Relaxed structures from a DFT study of N at the coincidence interface of Rh(111) with Si-terminated 3C-SiC(111)

They can include metastable forms and reference structures, such as a clean host or a free molecule. Learned potentials proposed many of the starting structures, and made any amorphous part.

A periodic cell (NRh108), relaxed in r2SCAN:
109
Lattice="11.4019 0 0 0 11.4019 0 0 0 11.4019" pbc="T T T"
Rh 7.599 7.603 -0.001
N 1.898 1.901 1.9
Rh 3.898 1.901 1.901
Rh 7.599 1.901 1.9
Rh 11.3 1.902 1.9
Rh 5.708 3.814 1.9
Rh 9.491 3.814 1.9
Rh 1.898 3.902 1.899
Rh 3.811 5.71 1.9
Rh 7.6 5.701 1.9
Rh 11.387 5.711 1.9
Rh 1.898 7.602 1.9
Rh 5.698 7.602 1.9
Rh 9.501 7.603 1.9
Rh 3.811 9.493 1.9
Rh 7.599 9.504 1.9
Rh 11.388 9.494 1.9
Rh 1.899 11.303 1.901
Rh 5.707 11.391 1.9
Rh 9.49 11.391 1.9
Rh 5.708 1.901 3.812
Rh 9.491 1.902 3.812
Rh 3.83 3.833 3.832
Rh 7.599 3.806 3.804
Rh 11.368 3.833 3.832
Rh 1.898 5.711 3.812
Rh 5.707 5.709 3.802
Rh 9.492 5.71 3.803
Rh 3.803 7.602 3.804
Rh 7.6 7.602 3.801
Rh 11.396 7.603 3.804
Rh 1.898 9.493 3.812
Rh 5.707 9.495 3.802
Rh 9.492 9.495 3.803
Rh 3.83 11.371 3.832
Rh 7.599 11.399 3.804
Rh 11.368 11.371 3.832
Rh 1.899 1.901 3.9
Rh 5.706 -0.001 5.708
Rh 9.492 -0.001 5.708
Rh 3.81 1.902 5.71
Rh 7.599 1.901 5.7
Rh 11.388 1.901 5.709
Rh 1.898 3.814 5.71
Rh 5.707 3.803 5.708
Rh 9.493 3.803 5.709
Rh 3.8 5.709 5.708
Rh 7.599 5.704 5.703
Rh 11.398 5.71 5.709
Rh 1.898 7.602 5.7
Rh 5.701 7.602 5.703
Rh 9.497 7.603 5.703
Rh 3.8 9.495 5.708
Rh 7.599 9.5 5.703
Rh 11.398 9.495 5.708
Rh 1.898 11.391 5.71
Rh 7.599 0 7.601
Rh 1.898 1.901 7.601
Rh 5.698 1.901 7.601
Rh 9.501 1.901 7.601
Rh 3.803 3.806 7.601
Rh 7.599 3.803 7.601
Rh 11.396 3.805 7.601
Rh 1.899 5.701 7.601
Rh 5.701 5.704 7.601
Rh 9.497 5.705 7.601
Rh 3.799 7.601 7.601
Rh 7.599 7.602 7.601
Rh 11.4 7.603 7.601
Rh 1.898 9.504 7.601
Rh 5.701 9.5 7.6
Rh 9.498 9.501 7.601
Rh 3.803 11.399 7.601
Rh 11.396 11.399 7.601
Rh 5.706 -0.001 9.493
Rh 9.492 0 9.494
Rh 3.811 1.901 9.493
Rh 7.599 1.901 9.502
Rh 11.389 1.901 9.492
Rh 1.898 3.813 9.492
Rh 5.707 3.803 9.494
Rh 9.493 3.803 9.494
Rh 3.801 5.709 9.494
Rh 7.599 5.704 9.499
Rh 11.399 5.71 9.494
Rh 1.898 7.603 9.502
Rh 5.701 7.602 9.499
Rh 9.497 7.603 9.499
Rh 3.801 9.495 9.493
Rh 7.599 9.5 9.499
Rh 11.399 9.496 9.494
Rh 1.899 11.391 9.492
Rh 1.898 1.902 11.302
Rh 5.707 1.901 11.39
Rh 9.49 1.902 11.39
Rh 3.83 3.833 11.37
Rh 7.599 3.805 11.398
Rh 11.368 3.834 11.37
Rh 1.898 5.711 11.389
Rh 5.706 5.71 11.399
Rh 9.492 5.71 11.4
Rh 3.803 7.602 11.398
Rh 11.396 7.603 11.398
Rh 1.899 9.494 11.39
Rh 5.706 9.495 11.399
Rh 9.492 9.495 11.4
Rh 3.83 11.371 11.37
Rh 7.599 11.399 11.398
Rh 11.368 11.371 11.37

A periodic cell (NRh108), relaxed in r2SCAN:
109
Lattice="11.4019 0 0 0 11.4019 0 0 0 11.4019" pbc="T T T"
Rh 5.69 1.901 0.002
Rh 7.585 3.806 0.002
Rh 1.891 5.7 0.002
Rh 5.697 5.707 0
Rh 9.484 5.704 0.002
Rh 3.795 7.596 0.002
Rh 7.582 7.593 0.001
Rh 11.389 7.599 0.002
Rh 5.693 9.494 0.002
Rh 9.455 9.464 -0.001
Rh 7.59 11.398 0.002
N 0.939 0.95 0.954
Rh 3.811 1.911 1.915
Rh 7.59 1.901 1.905
Rh 1.902 3.821 1.916
Rh 5.694 3.805 1.905
Rh 9.455 3.835 1.908
Rh 3.795 5.704 1.905
Rh 7.582 5.707 1.906
Rh 11.388 5.7 1.905
Rh 1.891 7.599 1.905
Rh 5.698 7.591 1.906
Rh 9.485 7.596 1.905
Rh 3.825 9.464 1.909
Rh 7.586 9.495 1.905
Rh 11.377 9.478 1.916
Rh 5.69 11.399 1.905
Rh 9.468 11.388 1.916
Rh 11.267 2.023 2.028
Rh 2.012 11.276 2.026
Rh 1.901 1.911 3.825
Rh 5.694 1.901 3.81
Rh 9.454 1.904 3.839
Rh 3.793 3.803 3.808
Rh 7.582 3.804 3.809
Rh 11.385 3.835 3.84
Rh 1.89 5.704 3.81
Rh 5.691 5.7 3.807
Rh 9.485 5.709 3.809
Rh 3.795 7.59 3.809
Rh 7.589 7.598 3.808
Rh 11.39 7.596 3.809
Rh 1.894 9.465 3.84
Rh 5.699 9.495 3.809
Rh 9.486 9.496 3.808
Rh 3.824 11.396 3.839
Rh 7.586 11.399 3.81
Rh 11.379 11.388 3.826
Rh 3.795 1.9 5.708
Rh 7.583 1.901 5.713
Rh 11.389 1.9 5.704
Rh 1.89 3.805 5.708
Rh 5.69 3.802 5.705
Rh 9.486 3.804 5.714
Rh 3.793 5.7 5.706
Rh 7.588 5.701 5.706
Rh 11.388 5.708 5.712
Rh 1.892 7.591 5.712
Rh 5.691 7.598 5.706
Rh 9.486 7.599 5.705
Rh 3.794 9.495 5.714
Rh 7.589 9.497 5.705
Rh 11.389 9.495 5.708
Rh 1.891 11.4 5.705
Rh 5.697 11.397 5.711
Rh 9.485 11.399 5.708
Rh 1.89 1.901 7.604
Rh 5.698 1.901 7.597
Rh 9.485 1.899 7.601
Rh 3.795 3.803 7.596
Rh 7.589 3.803 7.603
Rh 11.389 3.805 7.6
Rh 1.892 5.707 7.596
Rh 5.691 5.701 7.603
Rh 9.488 5.7 7.603
Rh 3.792 7.598 7.604
Rh 7.589 7.598 7.603
Rh 11.388 7.593 7.597
Rh 1.891 9.494 7.6
Rh 5.691 9.497 7.603
Rh 9.486 9.495 7.596
Rh 3.795 11.399 7.6
Rh 7.582 11.398 7.597
Rh 11.389 11.398 7.604
Rh 3.825 1.904 9.469
Rh 7.586 1.9 9.5
Rh 11.379 1.911 9.483
Rh 1.893 3.835 9.47
Rh 5.699 3.804 9.5
Rh 9.486 3.803 9.501
Rh 3.794 5.708 9.499
Rh 7.589 5.7 9.502
Rh 11.389 5.704 9.499
Rh 1.891 7.596 9.499
Rh 5.691 7.598 9.501
Rh 9.485 7.591 9.499
Rh 3.793 9.496 9.501
Rh 7.581 9.495 9.5
Rh 11.386 9.464 9.469
Rh 1.901 11.388 9.483
Rh 5.694 11.399 9.499
Rh 9.455 11.396 9.47
Rh 2.013 2.023 11.281
Rh 11.267 11.277 11.282
Rh 9.468 1.911 11.393
Rh 3.825 3.835 11.401
Rh 11.378 3.821 11.392
Rh 1.902 9.478 11.393
Rh 3.812 11.387 11.393

A periodic cell (NRh107), relaxed in r2SCAN:
108
Lattice="11.4019 0 0 0 11.4019 0 0 0 11.4019" pbc="T T T"
Rh 0 0.04 0.002
Rh 3.813 0.041 0.003
Rh 1.906 1.921 0.003
Rh 5.737 1.891 0.002
Rh 9.476 1.889 0.003
Rh -0.001 3.812 0.003
Rh 3.812 3.813 0.002
Rh 7.607 3.797 0.003
Rh 1.905 5.705 0.003
Rh 5.698 5.712 0.002
Rh 9.516 5.712 0.002
Rh 0.01 7.605 0.003
Rh 3.8 7.606 0.002
Rh 7.607 7.553 0.003
Rh 1.905 9.521 0.002
N 7.607 9.51 0.002
Rh 5.638 9.562 0.002
Rh 9.575 9.561 0.004
Rh 1.905 0.022 1.904
Rh 5.699 0.053 1.91
Rh 9.515 0.053 1.91
Rh 0.006 1.922 1.903
Rh 3.805 1.922 1.903
Rh 7.606 1.89 1.872
Rh 1.906 3.818 1.908
Rh 5.706 3.809 1.902
Rh 9.507 3.807 1.903
Rh 0.012 5.712 1.905
Rh 3.8 5.711 1.906
Rh 7.606 5.711 1.912
Rh 1.906 7.616 1.904
Rh 5.676 7.592 1.933
Rh 9.537 7.591 1.934
Rh 0.006 9.52 1.905
Rh 3.806 9.52 1.905
Rh 7.607 9.56 1.972
Rh 0.01 0.017 3.807
Rh 3.802 0.018 3.808
Rh 7.606 0.04 3.797
Rh 1.906 1.921 3.808
Rh 5.706 1.922 3.804
Rh 9.507 1.921 3.804
Rh 0.005 3.815 3.803
Rh 3.807 3.817 3.802
Rh 7.606 3.813 3.797
Rh 1.905 5.718 3.806
Rh 5.703 5.712 3.809
Rh 9.509 5.712 3.81
Rh 0.01 7.622 3.809
Rh 3.8 7.622 3.809
Rh 7.606 7.605 3.808
Rh 1.905 9.518 3.798
Rh 5.704 9.52 3.803
Rh 9.508 9.521 3.803
Rh 1.906 0.013 5.703
Rh 5.704 0.022 5.704
Rh 9.509 0.022 5.704
Rh 0.01 1.921 5.704
Rh 3.801 1.921 5.704
Rh 7.607 1.921 5.703
Rh 1.906 3.82 5.703
Rh 5.7 3.819 5.703
Rh 9.512 3.818 5.703
Rh 0.008 5.718 5.703
Rh 3.803 5.719 5.704
Rh 7.607 5.705 5.703
Rh 1.905 7.621 5.703
Rh 5.705 7.615 5.703
Rh 9.508 7.616 5.703
Rh -0.001 9.518 5.703
Rh 3.811 9.518 5.703
Rh 7.606 9.521 5.703
Rh 0.01 0.018 7.599
Rh 3.802 0.017 7.599
Rh 7.606 0.04 7.61
Rh 1.906 1.92 7.599
Rh 5.706 1.922 7.603
Rh 9.507 1.922 7.603
Rh 0.004 3.816 7.604
Rh 3.806 3.816 7.604
Rh 7.606 3.813 7.609
Rh 1.905 5.718 7.601
Rh 5.703 5.712 7.597
Rh 9.51 5.711 7.598
Rh 0.01 7.622 7.597
Rh 3.8 7.623 7.598
Rh 7.607 7.605 7.598
Rh 1.905 9.519 7.609
Rh 5.705 9.52 7.603
Rh 9.509 9.52 7.604
Rh 7.606 9.562 9.435
Rh 1.905 0.022 9.502
Rh 5.698 0.053 9.496
Rh 9.514 0.053 9.497
Rh 0.006 1.922 9.503
Rh 3.805 1.923 9.504
Rh 7.606 1.891 9.535
Rh 1.905 3.819 9.499
Rh 5.705 3.808 9.503
Rh 9.507 3.808 9.504
Rh 0.011 5.712 9.501
Rh 3.8 5.712 9.501
Rh 7.606 5.712 9.495
Rh 1.905 7.615 9.503
Rh 5.676 7.592 9.474
Rh 9.537 7.592 9.474
Rh 0.005 9.52 9.502
Rh 3.805 9.52 9.502

A periodic cell (C36NRh84Si36), relaxed in r2SCAN with the first 30 atoms held:
157
Lattice="8.0618 4.6545 0 -8.0618 4.6545 0 0 0 25.4217" pbc="T T T"
Si -5.378 3.107 21.382
Si -0.003 3.106 21.382
Si 5.372 3.107 21.382
Si -2.696 4.651 21.382
Si 2.679 4.651 21.382
Si 8.053 4.651 21.382
Si -5.375 6.2 21.382
Si 0 6.201 21.382
Si 5.374 6.201 21.382
C -4.483 4.653 21.872
C 0.892 4.653 21.872
C 6.267 4.653 21.872
C 0.892 1.55 22.005
C -1.796 3.102 22.023
C 3.579 3.101 22.023
C -1.795 6.204 22.005
C 3.579 6.204 22.005
C 0.892 7.756 22.023
Rh -3.145 2.312 23.864
Rh -0.437 2.327 23.864
Rh 2.23 2.311 23.864
Rh -7.18 4.664 23.864
Rh -4.483 4.653 23.932
Rh -1.805 4.665 23.864
Rh 0.892 4.653 23.932
Rh 3.57 4.665 23.864
Rh 6.267 4.653 23.932
Rh -3.124 6.982 23.864
Rh -0.458 6.966 23.864
Rh 2.251 6.982 23.864
Rh 0.873 1.549 0.586
Rh -1.818 1.562 0.645
Rh -5.856 3.866 0.644
Rh -3.144 3.873 0.647
Rh -0.481 3.866 0.645
Rh 2.231 3.873 0.646
Rh 4.894 3.866 0.644
Rh -4.508 6.217 0.645
Rh -1.814 6.204 0.586
Rh 0.869 6.215 0.644
Rh 3.561 6.205 0.586
Rh -0.457 8.527 0.647
Rh -0.489 0.77 2.805
Rh -4.52 3.098 2.801
Rh -1.834 3.099 2.831
Rh 0.855 3.097 2.802
Rh 3.541 3.099 2.831
Rh -5.867 5.427 2.804
Rh -3.176 5.429 2.802
Rh -0.489 5.424 2.802
Rh 2.201 5.428 2.806
Rh 4.885 5.427 2.802
Rh -1.833 7.751 2.802
Rh 0.855 7.75 2.83
Rh -3.196 2.325 4.997
Rh -0.506 2.319 4.994
Rh 2.18 2.323 5
Rh -7.222 4.647 4.997
Rh 0.839 4.649 4.997
Rh 6.212 4.645 4.999
Rh -4.542 4.652 4.993
Rh -1.852 4.653 4.994
Rh 3.53 4.651 4.997
Rh -3.196 6.976 4.998
Rh -0.51 6.974 4.991
Rh 2.183 6.976 4.998
Rh -1.86 1.54 7.166
Rh 0.828 1.534 7.181
Rh -5.899 3.876 7.186
Rh -3.227 3.872 7.17
Rh -0.531 3.883 7.159
Rh 2.168 3.87 7.171
Rh 4.853 3.882 7.187
Rh -4.548 6.201 7.186
Rh -1.873 6.21 7.192
Rh 0.832 6.202 7.167
Rh 3.519 6.205 7.197
Rh -0.533 8.514 7.181
Rh -0.523 0.722 9.319
Rh -1.912 3.118 9.296
Rh 0.799 3.099 9.299
Rh -0.548 5.427 9.331
Rh 2.17 5.415 9.336
Rh -4.583 3.108 9.382
Rh 3.491 3.099 9.361
Rh -5.902 5.415 9.391
Rh -3.248 5.422 9.364
Rh 4.858 5.417 9.391
Rh 0.802 7.734 9.351
Rh -1.892 7.756 9.4
Rh -0.712 2.22 11.371
Rh -1.941 4.649 11.535
Rh 0.775 4.737 11.468
Rh -3.25 2.298 11.598
Rh 2.171 2.282 11.588
Rh -7.307 4.612 11.572
Rh 3.448 4.654 11.581
Rh -0.54 6.943 11.598
Rh -3.231 6.978 11.577
Rh 2.151 6.986 11.584
Rh -4.594 4.632 11.679
Rh 6.141 4.605 11.733
N 0.585 3.084 12.406
Si -2.665 1.604 13.802
Si 2.712 1.591 13.824
Si -7.966 4.653 13.831
Si -2.585 4.663 13.795
Si 0.031 6.242 13.829
Si -2.673 7.708 13.793
Si 2.707 7.711 13.796
Si 2.779 4.679 13.856
Si 0.111 3.106 14.086
C -4.426 4.65 14.364
C 6.312 4.658 14.36
C -1.714 3.109 14.496
C 3.625 3.107 14.51
C 0.972 4.705 14.521
C -1.749 6.208 14.505
C 3.639 6.223 14.522
C 0.944 7.76 14.516
C 0.956 1.527 14.574
Si -4.444 4.656 16.327
Si 6.298 4.656 16.324
Si 0.941 1.535 16.42
Si -1.755 3.11 16.383
Si 3.614 3.105 16.379
Si 0.946 4.686 16.401
Si -1.759 6.208 16.372
Si 3.62 6.216 16.385
Si 0.934 7.759 16.384
C -0.872 1.541 16.982
C -3.55 3.12 16.977
C 1.822 3.113 17.005
C -6.218 4.646 16.998
C -0.856 4.663 16.996
C 4.519 4.658 16.977
C -3.558 6.198 16.975
C 1.832 6.22 17.017
C -0.872 7.77 16.972
Si -0.885 1.545 18.871
Si -3.567 3.114 18.871
Si 1.809 3.109 18.882
Si -6.24 4.651 18.88
Si -0.874 4.658 18.877
Si 4.504 4.656 18.868
Si -3.57 6.199 18.867
Si 1.812 6.21 18.888
Si -0.883 7.766 18.866
C -2.68 1.565 19.481
C 2.698 1.563 19.486
C -5.36 3.095 19.493
C 0.006 3.092 19.483
C -8.032 4.654 19.481
C -2.66 4.656 19.485
C 2.718 4.656 19.487
C 0.009 6.222 19.483
C -2.68 7.747 19.478

A periodic cell (C36NRh84Si36), relaxed in r2SCAN with the first 30 atoms held:
157
Lattice="8.0618 4.6545 0 -8.0618 4.6545 0 0 0 25.4217" pbc="T T T"
Si -5.378 3.107 21.382
Si -0.003 3.106 21.382
Si 5.372 3.107 21.382
Si -2.696 4.651 21.382
Si 2.679 4.651 21.382
Si 8.053 4.651 21.382
Si -5.375 6.2 21.382
Si 0 6.201 21.382
Si 5.374 6.201 21.382
C -4.483 4.653 21.872
C 0.892 4.653 21.872
C 6.267 4.653 21.872
C 0.892 1.55 22.005
C -1.796 3.102 22.023
C 3.579 3.101 22.023
C -1.795 6.204 22.005
C 3.579 6.204 22.005
C 0.892 7.756 22.023
Rh -3.145 2.312 23.864
Rh -0.437 2.327 23.864
Rh 2.23 2.311 23.864
Rh -7.18 4.664 23.864
Rh -4.483 4.653 23.932
Rh -1.805 4.665 23.864
Rh 0.892 4.653 23.932
Rh 3.57 4.665 23.864
Rh 6.267 4.653 23.932
Rh -3.124 6.982 23.864
Rh -0.458 6.966 23.864
Rh 2.251 6.982 23.864
Rh -1.799 1.564 0.65
Rh 0.892 1.551 0.59
Rh -3.124 3.876 0.65
Rh 4.912 3.869 0.65
Rh -4.488 6.219 0.65
Rh -1.797 6.207 0.59
Rh 3.579 6.207 0.59
Rh -5.836 3.868 0.65
Rh -0.462 3.868 0.651
Rh 2.25 3.875 0.65
Rh 0.887 6.22 0.65
Rh -0.438 8.53 0.65
Rh -0.451 0.778 2.812
Rh -4.483 3.102 2.811
Rh -1.795 3.103 2.839
Rh 0.892 3.104 2.811
Rh 3.578 3.104 2.839
Rh -5.828 5.432 2.811
Rh -3.138 5.432 2.812
Rh -0.453 5.431 2.812
Rh 2.235 5.432 2.812
Rh 4.92 5.431 2.812
Rh -1.795 7.757 2.812
Rh 0.892 7.757 2.839
Rh -3.132 2.335 5.002
Rh -0.451 2.322 5.008
Rh 2.231 2.325 5.009
Rh -7.168 4.647 5.002
Rh -4.483 4.656 5.012
Rh -1.797 4.661 5.01
Rh 0.891 4.655 5.01
Rh 3.584 4.661 5.008
Rh 6.266 4.656 5.015
Rh -3.149 6.986 5.002
Rh -0.458 6.986 5.008
Rh 2.24 6.982 5.01
Rh 0.893 1.533 7.19
Rh -1.782 1.553 7.2
Rh -5.828 3.882 7.2
Rh -3.14 3.881 7.199
Rh -0.458 3.887 7.175
Rh 2.233 3.875 7.175
Rh 4.917 3.895 7.201
Rh -4.482 6.21 7.199
Rh -1.816 6.218 7.191
Rh 0.899 6.211 7.175
Rh 3.597 6.222 7.191
Rh -0.461 8.525 7.201
Rh -0.465 0.758 9.403
Rh 0.876 3.007 9.384
Rh -4.486 3.126 9.397
Rh -1.817 3.091 9.379
Rh 3.601 3.094 9.379
Rh -5.807 5.425 9.398
Rh -3.157 5.42 9.398
Rh 4.946 5.432 9.402
Rh -0.531 5.496 9.384
Rh 2.329 5.469 9.383
Rh -1.807 7.781 9.402
Rh 0.889 7.786 9.378
N 0.892 4.659 10.315
Rh -3.13 2.315 11.589
Rh -0.456 2.332 11.608
Rh 2.256 2.302 11.606
Rh -7.19 4.659 11.589
Rh -1.833 4.654 11.605
Rh 3.581 4.654 11.608
Rh -3.128 7.003 11.588
Rh -0.448 6.989 11.609
Rh 2.249 7.019 11.605
Rh -4.483 4.658 11.678
Rh 6.266 4.658 11.714
Rh 0.892 4.658 12.194
Si -2.72 1.597 13.807
Si 2.657 1.596 13.816
Si -8.011 4.655 13.808
Si -2.64 4.653 13.817
Si -2.718 7.709 13.808
Si 2.657 7.712 13.817
Si -0.038 3.041 13.864
Si 2.754 4.655 13.863
Si -0.041 6.266 13.864
C -4.483 4.654 14.368
C 0.891 4.654 14.445
C 6.266 4.654 14.359
C 0.895 1.543 14.522
C -1.804 3.1 14.521
C 3.585 3.096 14.521
C -1.804 6.206 14.522
C 3.584 6.212 14.522
C 0.893 7.765 14.521
Si -4.483 4.654 16.328
Si 0.892 4.654 16.343
Si 6.266 4.654 16.323
Si 0.894 1.548 16.384
Si -1.798 3.102 16.384
Si 3.58 3.1 16.384
Si -1.798 6.204 16.384
Si 3.58 6.208 16.384
Si 0.893 7.759 16.384
C -0.906 1.539 16.977
C -3.594 3.114 16.981
C 1.782 3.111 16.984
C -6.261 4.654 16.982
C -0.89 4.653 16.984
C 4.487 4.654 16.977
C -3.594 6.193 16.982
C 1.782 6.196 16.984
C -0.907 7.767 16.977
Si -0.904 1.542 18.868
Si -3.592 3.11 18.87
Si 1.784 3.108 18.871
Si -6.265 4.653 18.87
Si -0.893 4.653 18.871
Si 4.484 4.653 18.868
Si -3.592 6.196 18.87
Si 1.784 6.198 18.871
Si -0.905 7.764 18.868
C -2.698 1.563 19.48
C 2.677 1.562 19.482
C -0.012 3.089 19.48
C -8.052 4.652 19.48
C -2.678 4.652 19.482
C 2.698 4.652 19.48
C -0.011 6.218 19.48
C -2.699 7.744 19.48
C 2.676 7.745 19.482

A periodic cell (C36NRh84Si36), relaxed in r2SCAN with the first 30 atoms held:
157
Lattice="8.0618 4.6545 0 -8.0618 4.6545 0 0 0 25.4217" pbc="T T T"
Si -5.378 3.107 21.382
Si -0.003 3.106 21.382
Si 5.372 3.107 21.382
Si -2.696 4.651 21.382
Si 2.679 4.651 21.382
Si 8.053 4.651 21.382
Si -5.375 6.2 21.382
Si 0 6.201 21.382
Si 5.374 6.201 21.382
C -4.483 4.653 21.872
C 0.892 4.653 21.872
C 6.267 4.653 21.872
C 0.892 1.55 22.005
C -1.796 3.102 22.023
C 3.579 3.101 22.023
C -1.795 6.204 22.005
C 3.579 6.204 22.005
C 0.892 7.756 22.023
Rh -3.145 2.312 23.864
Rh -0.437 2.327 23.864
Rh 2.23 2.311 23.864
Rh -7.18 4.664 23.864
Rh -4.483 4.653 23.932
Rh -1.805 4.665 23.864
Rh 0.892 4.653 23.932
Rh 3.57 4.665 23.864
Rh 6.267 4.653 23.932
Rh -3.124 6.982 23.864
Rh -0.458 6.966 23.864
Rh 2.251 6.982 23.864
Rh -1.79 1.581 0.642
Rh 0.901 1.567 0.586
Rh -5.828 3.883 0.645
Rh -3.115 3.891 0.644
Rh -0.451 3.884 0.645
Rh 2.259 3.892 0.643
Rh 4.921 3.883 0.647
Rh -4.478 6.235 0.644
Rh -1.787 6.221 0.586
Rh 0.897 6.235 0.643
Rh 3.587 6.221 0.588
Rh -0.429 8.546 0.644
Rh -0.432 0.807 2.8
Rh -4.464 3.131 2.8
Rh -1.775 3.134 2.829
Rh 0.912 3.133 2.804
Rh 3.596 3.132 2.832
Rh -5.81 5.46 2.803
Rh -3.122 5.461 2.8
Rh -0.437 5.462 2.801
Rh 2.254 5.463 2.806
Rh 4.941 5.462 2.801
Rh -1.779 7.787 2.802
Rh 0.908 7.787 2.827
Rh -3.114 2.375 4.993
Rh -0.421 2.37 4.991
Rh 2.261 2.37 4.998
Rh -7.143 4.699 4.997
Rh -4.456 4.696 4.993
Rh -1.769 4.7 4.994
Rh 0.916 4.699 4.994
Rh 3.607 4.7 4.99
Rh 6.294 4.699 4.996
Rh -3.116 7.022 5
Rh -0.43 7.03 4.991
Rh 2.26 7.024 4.995
Rh -1.731 1.622 7.157
Rh 0.93 1.602 7.204
Rh -5.795 3.935 7.167
Rh -3.111 3.936 7.18
Rh 2.264 3.929 7.168
Rh -0.423 3.951 7.172
Rh 4.96 3.952 7.17
Rh -4.45 6.259 7.188
Rh -1.781 6.275 7.176
Rh 0.926 6.268 7.169
Rh 3.621 6.27 7.181
Rh -0.423 8.588 7.182
Rh 0.926 3.179 9.341
Rh 3.633 3.172 9.318
Rh -0.425 5.523 9.322
Rh 2.273 5.502 9.313
Rh 5.011 5.529 9.297
Rh 0.932 7.837 9.349
Rh -0.407 0.839 9.387
Rh -4.44 3.187 9.368
Rh -1.746 3.183 9.351
Rh -5.768 5.499 9.384
Rh -3.107 5.489 9.381
Rh -1.751 7.841 9.381
Rh 3.784 4.798 11.406
Rh 0.845 4.772 11.497
Rh 2.3 7.095 11.541
Rh 2.288 2.327 11.606
Rh -3.067 2.388 11.579
Rh -0.409 2.422 11.589
Rh -7.137 4.717 11.575
Rh -4.425 4.729 11.642
Rh -1.77 4.724 11.576
Rh -0.387 7.022 11.578
Rh -3.051 7.066 11.579
Rh 6.347 4.724 11.667
N 2.372 4.099 12.432
Si 2.63 1.552 13.833
Si -2.669 4.615 13.796
Si -0.056 6.194 13.827
Si 5.304 6.209 13.796
Si -2.747 7.676 13.835
Si 2.619 7.671 13.797
Si 0.023 9.276 13.794
Si -0.079 3.036 13.859
Si 2.615 4.552 14.088
C -4.512 4.605 14.365
C 6.236 4.622 14.361
C 0.859 1.518 14.515
C -1.85 3.062 14.519
C 0.799 4.613 14.53
C 3.526 6.138 14.496
C -1.828 6.165 14.514
C 0.86 7.721 14.501
C 3.565 3.035 14.585
Si -4.507 4.622 16.327
Si 6.244 4.63 16.324
Si 0.867 1.525 16.382
Si -1.831 3.074 16.384
Si 3.565 3.053 16.426
Si 0.831 4.625 16.405
Si -1.823 6.172 16.383
Si 3.548 6.174 16.383
Si 0.866 7.729 16.372
C -0.93 1.516 16.978
C -3.625 3.079 16.978
C 1.757 3.08 17.008
C -6.286 4.627 16.975
C -0.941 4.624 17.018
C 4.465 4.627 16.985
C -3.611 6.153 17
C 1.754 6.174 16.996
C -0.93 7.74 16.972
Si -0.919 1.527 18.869
Si -3.61 3.09 18.872
Si 1.768 3.088 18.884
Si -6.281 4.637 18.867
Si -0.919 4.636 18.889
Si 4.47 4.639 18.873
Si -3.604 6.174 18.881
Si 1.769 6.186 18.877
Si -0.919 7.747 18.865
C 2.665 1.545 19.487
C -0.028 3.074 19.488
C -2.697 4.632 19.494
C 2.685 4.639 19.484
C -0.026 6.204 19.484
C 5.351 6.204 19.482
C -2.712 7.729 19.482
C 2.661 7.732 19.486
C -0.003 9.293 19.478
